Relaxed structures from a DFT study of the aqueous equilibrium [In(NO3)(H2O)5]²⁺ + NO3⁻ ⇌ [In(NO3)2(H2O)4]⁺ + H2O; ligand, in any protonation state: nitrate

They can include metastable forms and fragments. Learned potentials proposed many of the starting structures.

A dissolved species (10 H, 1 In, 1 N and 8 O atoms, charge +2, singlet), relaxed in B3LYP-D4 in a continuum of water:
20
pbc="F F F"
In -0.049 0.034 -0.046
O -2.17 -0.37 0.87
N -2.725 -0.672 -0.234
O -1.962 -0.634 -1.249
O -3.898 -0.975 -0.311
O 0.456 -2.081 0.203
O 2.088 0.732 0.037
O -0.723 2.097 -0.317
O 0.582 -0.014 -2.185
O 0.176 0.39 2.153
H 1.057 -2.444 -0.473
H 0.841 -2.313 1.067
H 2.705 0.087 0.424
H 2.222 1.558 0.535
H -0.587 2.684 0.449
H -0.346 2.558 -1.087
H 0.172 -0.696 -2.745
H 1.542 -0.077 -2.334
H 1.065 0.223 2.512
H -0.445 -0.086 2.733

A dissolved species (10 H, 1 In, 1 N and 8 O atoms, charge +2, singlet), relaxed in B3LYP-D4 in a continuum of water:
20
pbc="F F F"
In 0.231 -0.031 -0.148
O -1.336 1.334 -0.819
N -2.319 1.762 -0.088
O -3.206 2.39 -0.652
O -2.323 1.529 1.125
O 1.734 1.482 -0.684
O 1.816 -1.503 0.259
O -1.295 -1.557 0.328
O 0.284 -0.693 -2.241
O 0.251 0.726 1.908
H 2.323 1.241 -1.422
H 2.311 1.775 0.044
H 1.602 -2.157 0.948
H 2.682 -1.127 0.499
H -1.559 -1.585 1.264
H -1.066 -2.471 0.082
H -0.572 -0.659 -2.707
H 0.637 -1.589 -2.384
H 0.45 0.056 2.586
H -0.645 1.075 2.104

A dissolved species (10 H, 1 In, 1 N and 8 O atoms, charge +2, singlet), relaxed in B3LYP-D4 in a continuum of water:
20
pbc="F F F"
In 0.061 0.157 -0.22
O 1.313 -1.583 0.187
N 1.289 -2.281 1.281
O 1.927 -3.326 1.295
O 0.64 -1.871 2.25
O 0.12 0.853 1.861
O 1.883 1.31 -0.642
O -1.775 -1.025 0.107
O 0.107 -0.485 -2.318
O -1.157 1.883 -0.844
H 0.228 0.066 2.437
H -0.683 1.315 2.16
H 2.048 2.056 -0.038
H 1.946 1.67 -1.545
H -2.155 -0.957 1.001
H -2.504 -0.853 -0.515
H 0.14 -1.448 -2.457
H -0.627 -0.154 -2.866
H -0.751 2.754 -0.68
H -2.048 1.92 -0.453

A dissolved species with 12 outer waters (34 H, 1 In, 1 N and 20 O atoms, charge +2, singlet), relaxed in B3LYP-D4 in a continuum of water:
56
pbc="F F F"
In -0.553 0.491 0.285
O -2.733 0.057 0.45
N -3.575 0.058 -0.533
O -3.183 0.336 -1.664
O -4.744 -0.228 -0.272
O -0.361 -1.34 1.468
O -0.909 1.63 2.201
O -0.968 2.325 -0.796
O 1.505 1.108 0.575
O -0.258 -0.685 -1.523
H -0.471 -1.259 2.464
H 0.448 -1.899 1.279
H -0.161 1.533 2.814
H -1.715 1.296 2.689
H -0.924 3.131 -0.208
H -0.415 2.504 -1.61
H 1.951 1.55 -0.204
H 2.159 0.451 0.946
H -0.929 -1.439 -1.62
H 0.645 -1.122 -1.584
O 2.723 2.199 -1.526
H 1.989 2.436 -2.149
H 3.204 3.022 -1.351
O 3.345 -0.62 1.422
H 2.901 -1.5 1.401
H 3.745 -0.529 2.3
O -0.399 0.432 -4.103
H 0.231 -0.062 -4.649
H -0.385 -0.016 -3.228
O -2.484 -3.088 0.838
H -2.239 -3.97 1.157
H -1.756 -2.498 1.134
O -1.006 4.227 1.069
H -0.19 4.734 1.206
H -0.967 3.498 1.72
O 0.503 2.691 -2.991
H 0.206 1.919 -3.546
H 0.348 3.491 -3.516
O -1.986 -2.628 -1.791
H -2.212 -2.902 -0.865
H -1.586 -3.41 -2.201
O 2.064 -1.93 -1.707
H 2.178 -2.461 -2.509
H 2.854 -1.32 -1.649
O 4.091 -0.233 -1.285
H 4.04 -0.323 -0.31
H 3.684 0.642 -1.466
O 1.782 -2.767 0.847
H 1.896 -2.66 -0.131
H 1.827 -3.715 1.038
O -0.939 -1.212 4.034
H -0.348 -0.691 4.599
H -1.749 -0.664 3.934
O -3.045 0.412 3.204
H -3.811 0.841 3.614
H -3.315 0.158 2.298

A dissolved species with 12 outer waters (34 H, 1 In, 1 N and 20 O atoms, charge +2, singlet), relaxed in B3LYP-D4 in a continuum of water:
56
pbc="F F F"
In -1.019 -0.948 0.801
O -2.309 -2.629 1.451
N -3.099 -2.561 2.471
O -3.809 -3.54 2.705
O -3.113 -1.54 3.16
O -1.275 -1.933 -1.154
O 0.148 0.663 -0.127
O 0.655 -2.31 1.16
O -2.785 0.322 0.667
O -0.417 -0.206 2.781
H -2.215 -1.977 -1.513
H -0.698 -1.543 -1.868
H -0.327 1.057 -0.906
H 1.013 0.335 -0.509
H 0.686 -3.056 0.503
H 1.565 -1.897 1.205
H -2.665 1.237 1.035
H -3.119 0.462 -0.266
H 0.488 0.148 2.773
H -0.994 0.481 3.247
O 0.387 -0.874 -2.981
H 0.623 -1.375 -3.776
H 1.226 -0.704 -2.49
O -3.557 0.755 -1.847
H -4.207 1.455 -2.011
H -2.691 1.078 -2.205
O 3.638 2.197 -0.758
H 3.259 3.005 -1.136
H 4.618 2.276 -0.872
O 2.977 1.445 1.833
H 2.076 1.744 2.031
H 3.173 1.802 0.934
O -2.529 2.838 1.619
H -3.326 3.384 1.527
H -1.813 3.357 1.217
O -3.75 -1.948 -2.038
H -3.836 -0.967 -2.105
H -3.848 -2.281 -2.943
O -1.01 1.405 -2.471
H -0.53 0.657 -2.899
H -0.738 2.209 -2.939
O 2.416 -0.194 -1.277
H 2.78 -0.73 -0.54
H 2.912 0.659 -1.235
O 6.355 2.266 -0.996
H 6.674 2.394 -1.904
H 6.775 2.979 -0.488
O -1.929 1.557 3.969
H -1.445 2.11 4.6
H -2.17 2.154 3.223
O 0.301 -4.222 -0.691
H -0.355 -3.598 -1.066
H 0.976 -4.324 -1.379
O 3.045 -1.185 1.233
H 3.771 -1.641 1.685
H 3.044 -0.245 1.559

A dissolved species with 12 outer waters (36 H, 1 In, 1 N and 21 O atoms, charge +2, singlet), relaxed in B3LYP-D4 in a continuum of water:
59
pbc="F F F"
In -0.279 -0.817 0.557
O 0.1 0.222 3.427
N -0.658 -0.742 3.597
O -1.024 -1.426 2.57
O -1.079 -1.08 4.701
O -2.487 -1.525 0.147
O 1.237 0.868 0.522
O 1.641 -1.597 1.447
O -0.237 -3.049 -0.014
O -0.248 -0.526 -1.644
O -1.616 0.983 0.792
H 1.632 -2.555 1.702
H 0.996 1.744 0.118
H -2.633 -1.73 -0.809
H -1.766 1.35 -0.108
H 0.359 -3.301 -0.778
H 0.641 -0.705 -2.066
H 2.416 -1.436 0.858
H -1.303 1.767 1.329
H -0.526 0.41 -1.855
H 2.1 0.583 0.141
H -1.114 -3.392 -0.248
H -3.108 -0.814 0.37
O 0.482 3.308 -0.327
H 0.024 3.499 0.527
H 1.136 4.029 -0.487
O 3.375 -0.571 -0.369
H 3.086 -0.843 -1.274
H 4.335 -0.443 -0.401
O -1.018 -4.338 -3.54
H -1.556 -3.562 -3.25
H -0.952 -4.257 -4.504
O -1.249 1.918 -1.807
H -0.616 2.584 -1.433
H -1.704 2.336 -2.553
O 1.199 -3.791 -2.133
H 1.766 -4.569 -2.022
H 0.448 -4.068 -2.729
O -2.316 -2.112 -2.524
H -2.909 -1.662 -3.145
H -1.54 -1.515 -2.415
O 2.304 5.317 -0.79
H 2.102 5.834 -1.586
H 3.208 4.994 -0.933
O 2.091 -1.31 -2.635
H 2.343 -1.138 -3.555
H 1.874 -2.277 -2.574
O -0.933 3.262 1.999
H -1.754 3.802 2.086
H -0.547 3.19 2.905
O 0.046 2.815 4.532
H 0.949 3.119 4.712
H 0.128 1.851 4.387
O -3.252 4.735 2.211
H -4.022 4.248 1.874
H -3.237 5.553 1.69
O 1.222 -4.184 2.107
H 0.575 -4.134 1.374
H 1.869 -4.851 1.828

A dissolved species (8 H, 1 In, 2 N and 10 O atoms, charge +1, singlet), relaxed in B3LYP-D4 in a continuum of water:
21
pbc="F F F"
In -0.042 -0.084 -0.287
O -0.612 1.394 1.317
N -0.157 1.43 2.522
O 0.85 0.765 2.812
O -0.742 2.136 3.337
O -0.613 -1.734 -1.787
N 0.493 -1.77 -2.426
O 1.377 -0.962 -2.019
O 0.671 -2.531 -3.356
O 0.299 -1.741 1.122
O -2.263 -0.271 -0.084
O -0.355 1.511 -1.761
O 2 0.623 0.251
H -0.471 -2.322 1.254
H 0.457 1.821 -2.201
H 2.722 0.031 -0.022
H -2.672 0.453 0.42
H -2.761 -0.338 -0.918
H -0.792 2.307 -1.408
H 2.056 0.701 1.227
H 0.556 -1.418 2.007

A dissolved species (6 H, 1 In, 2 N and 9 O atoms, charge +1, singlet), relaxed in B3LYP-D4 in a continuum of water:
18
pbc="F F F"
In -0.023 0.033 -0.006
O -1.371 -1.53 1
N -0.44 -2.049 1.701
O -0.635 -2.97 2.461
O 0.711 -1.525 1.54
O -0.217 1.689 -1.605
N -1.472 1.53 -1.754
O -2.128 2.198 -2.522
O -1.988 0.612 -1.032
O 0.381 -1.415 -1.601
O 2.043 0.767 0.134
O -0.544 1.492 1.547
H 1.049 -2.087 -1.373
H 0.671 -1.016 -2.441
H 2.371 1.222 -0.662
H 2.705 0.086 0.351
H -1.297 1.237 2.111
H 0.183 1.726 2.152

A dissolved species (8 H, 1 In, 2 N and 10 O atoms, charge +1, singlet), relaxed in B3LYP-D4 in a continuum of water:
21
pbc="F F F"
In 0.184 0.011 -0.275
O -1.479 -1.262 0.564
N -2.146 -1.028 1.64
O -2.085 0.099 2.159
O -2.827 -1.935 2.106
O 2.335 0.281 -1.001
N 2.202 1.417 -1.576
O 1.044 1.914 -1.527
O 3.137 1.963 -2.127
O -1.401 1.569 -0.144
O 0.871 0.741 1.683
O -0.462 -0.637 -2.266
O 1.088 -2.023 -0.013
H -1.08 2.487 -0.183
H -1.858 1.469 0.718
H 1.594 0.222 2.079
H 0.147 0.752 2.337
H -0.989 0.026 -2.749
H -0.99 -1.456 -2.269
H 2.045 -2.048 0.161
H 0.668 -2.56 0.682

A dissolved species (8 H, 1 In, 2 N and 10 O atoms, charge +1, singlet), relaxed in B3LYP-D4 in a continuum of water:
21
pbc="F F F"
In -0.264 -0.071 -0.025
O -0.69 1.496 1.45
N -0.214 1.571 2.653
O 0.406 0.612 3.127
O -0.411 2.609 3.273
O -0.084 -1.626 -1.551
N 0.747 -1.571 -2.547
O 1.505 -0.601 -2.65
O 0.732 -2.5 -3.344
O -0.007 -1.606 1.52
O -2.419 -0.518 -0.059
O -0.567 1.473 -1.571
O 1.881 0.467 0.008
H 0.276 -1.137 2.335
H 0.094 1.428 -2.286
H 2.289 0.203 -0.84
H -2.94 -0.052 0.619
H -2.858 -0.332 -0.909
H -0.548 2.389 -1.239
H 2.399 0.039 0.712
H 0.673 -2.274 1.323

A dissolved species (8 H, 1 In, 2 N and 10 O atoms, charge +1, singlet), relaxed in B3LYP-D4 in a continuum of water:
21
pbc="F F F"
In -0.15 -0.142 -0.007
O -1.307 1.3 1.164
N -0.929 1.728 2.331
O 0.144 1.334 2.8
O -1.671 2.512 2.91
O 0.753 -1.709 -1.247
N 1.415 -1.551 -2.349
O 1.456 -0.437 -2.886
O 1.975 -2.535 -2.815
O -2.062 -1.199 -0.317
O 1.832 0.743 0.408
O 0.266 -1.475 1.7
O -0.484 1.184 -1.73
H 2.146 1.373 -0.265
H 0.373 -0.973 2.53
H -2.854 -0.64 -0.226
H 0.174 0.929 -2.414
H -0.346 2.13 -1.543
H 1.84 1.22 1.259
H -2.145 -1.651 -1.176
H -0.426 -2.139 1.871

A dissolved species (10 H, 1 In, 2 N and 11 O atoms, charge +1, singlet), relaxed in B3LYP-D4 in a continuum of water:
24
pbc="F F F"
In 0.108 0.126 -0.05
O -0.819 1.796 1.021
N -1.195 1.635 2.253
O -1.07 0.525 2.774
O -1.662 2.61 2.834
O -0.248 -2.427 -1.751
N 0.908 -2.075 -1.998
O 1.384 -1.023 -1.406
O 1.645 -2.669 -2.777
O -2.013 -0.749 0.025
O 1.844 0.476 1.387
O 1.407 1.863 -0.892
O 0.35 -1.749 1.274
O -0.987 0.735 -1.96
H 0.964 2.729 -0.884
H 2.337 -0.324 1.634
H -0.069 -1.597 2.139
H -2.297 -0.942 0.936
H -0.709 1.576 -2.359
H 1.709 1.73 -1.807
H -1.952 0.792 -1.853
H 2.492 1.09 1.002
H -2.026 -1.604 -0.441
H -0.101 -2.525 0.899

A dissolved species (8 H, 1 In, 2 N and 10 O atoms, charge +1, singlet), relaxed in B3LYP-D4 in a continuum of water:
21
pbc="F F F"
In 0.159 0.243 0
O 0.137 2.598 -0.147
N 1.126 2.763 0.633
O 1.635 1.691 1.094
O 1.555 3.862 0.922
O -0.684 -1.788 -0.545
N -1.574 -2.482 0.067
O -2.107 -2.038 1.1
O -1.87 -3.579 -0.398
O 1.31 -1.115 1.353
O -1.317 0.486 1.582
O -1.283 0.709 -1.646
O 1.694 0.067 -1.555
H 2.51 -0.386 -1.275
H 1.426 -2.022 1.02
H -1.52 -0.053 -2.203
H -1.97 1.187 1.409
H 1.4 -0.379 -2.37
H -1.013 1.419 -2.255
H 2.193 -0.809 1.624
H -1.808 -0.375 1.592

A dissolved species (8 H, 1 In, 2 N and 10 O atoms, charge +1, singlet), relaxed in B3LYP-D4 in a continuum of water:
21
pbc="F F F"
In -0.23 -0.256 -0.085
O -0.067 -1.198 -2.303
N 0.272 -0.093 -2.816
O 0.345 0.887 -2
O 0.512 0.039 -4
O -0.038 1.893 0.609
N 1.034 2.58 0.775
O 2.145 2.034 0.657
O 0.92 3.771 1.051
O -2.315 0.208 -0.566
O 1.903 -0.628 0.192
O -0.759 -0.36 2.091
O -0.779 -2.403 0.104
H 2.282 0.252 0.437
H -2.507 1.159 -0.651
H -2.965 -0.144 0.068
H 2.117 -1.244 0.915
H -0.399 -1.117 2.587
H -0.489 0.435 2.583
H -0.564 -2.838 0.948
H -0.418 -2.977 -0.594

A dissolved species (8 H, 1 In, 2 N and 10 O atoms, charge +1, singlet), relaxed in B3LYP-D4 in a continuum of water:
21
pbc="F F F"
In -0.027 0.022 0.028
O 1.189 -1.797 0.091
N 1.673 -2.306 1.182
O 2.414 -3.275 1.071
O 1.369 -1.805 2.27
O 1.112 0.515 -1.775
N 0.59 0.98 -2.868
O 1.343 1.166 -3.817
O -0.622 1.216 -2.907
O -1.183 1.901 -0.101
O -1.176 -0.531 1.829
O -1.511 -1.106 -1.154
O 1.513 1.103 1.176
H -2.009 1.917 0.415
H -1.433 2.079 -1.028
H -1.575 0.214 2.312
H -0.579 -0.984 2.458
H -1.809 -0.617 -1.944
H -2.315 -1.355 -0.665
H 1.27 2.012 1.427
H 1.765 0.649 2.001

A dissolved species with 12 outer waters (32 H, 1 In, 2 N and 22 O atoms, charge +1, singlet), relaxed in B3LYP-D4 in a continuum of water:
57
pbc="F F F"
In -0.114 -0.231 0.505
O -0.42 1.347 2.118
N -0.262 1.274 3.38
O -0.165 0.174 3.942
O -0.215 2.335 4.019
O -0.072 -1.928 -0.911
N 0.629 -1.975 -2.006
O 1.472 -1.109 -2.214
O 0.403 -2.907 -2.774
O -0.36 -1.808 2.005
O -2.268 -0.04 0.343
O 0.132 1.336 -0.986
O 1.963 -0.085 1.12
H -1.23 -2.317 1.932
H 1.091 1.521 -1.207
H 2.635 -0.373 0.439
H -2.619 0.864 0.553
H -2.683 -0.326 -0.535
H -0.27 2.221 -0.683
H 2.199 0.879 1.294
H -0.359 -1.347 2.871
O -1.196 0.333 -3.284
H -0.72 0.748 -2.533
H -1.48 1.071 -3.844
O -3.276 -0.849 -1.925
H -3.085 -1.804 -1.787
H -2.564 -0.506 -2.518
O 3.868 -0.51 -0.7
H 3.769 -1.255 -1.312
H 4.787 -0.555 -0.333
O 0.659 4.198 2.028
H 0.861 5.095 2.333
H 0.278 3.728 2.799
O -3.208 2.438 0.913
H -4.078 2.649 0.537
H -3.299 2.594 1.868
O -2.497 -3.337 -0.989
H -2.515 -4.217 -1.435
H -1.569 -3.028 -1.028
O -0.909 3.581 -0.19
H -1.761 3.283 0.198
H -0.372 3.874 0.582
O 2.708 2.452 1.297
H 2.778 2.515 0.322
H 2.011 3.1 1.549
O -2.544 -5.804 -2.216
H -2.873 -5.764 -3.128
H -3.138 -6.428 -1.77
O -2.576 -3.196 1.727
H -3.354 -2.68 1.989
H -2.651 -3.298 0.742
O 2.708 1.86 -1.44
H 2.989 2.236 -2.288
H 3.219 1.023 -1.317
O 6.375 -0.573 0.355
H 6.358 -0.77 1.305
H 6.807 0.294 0.294
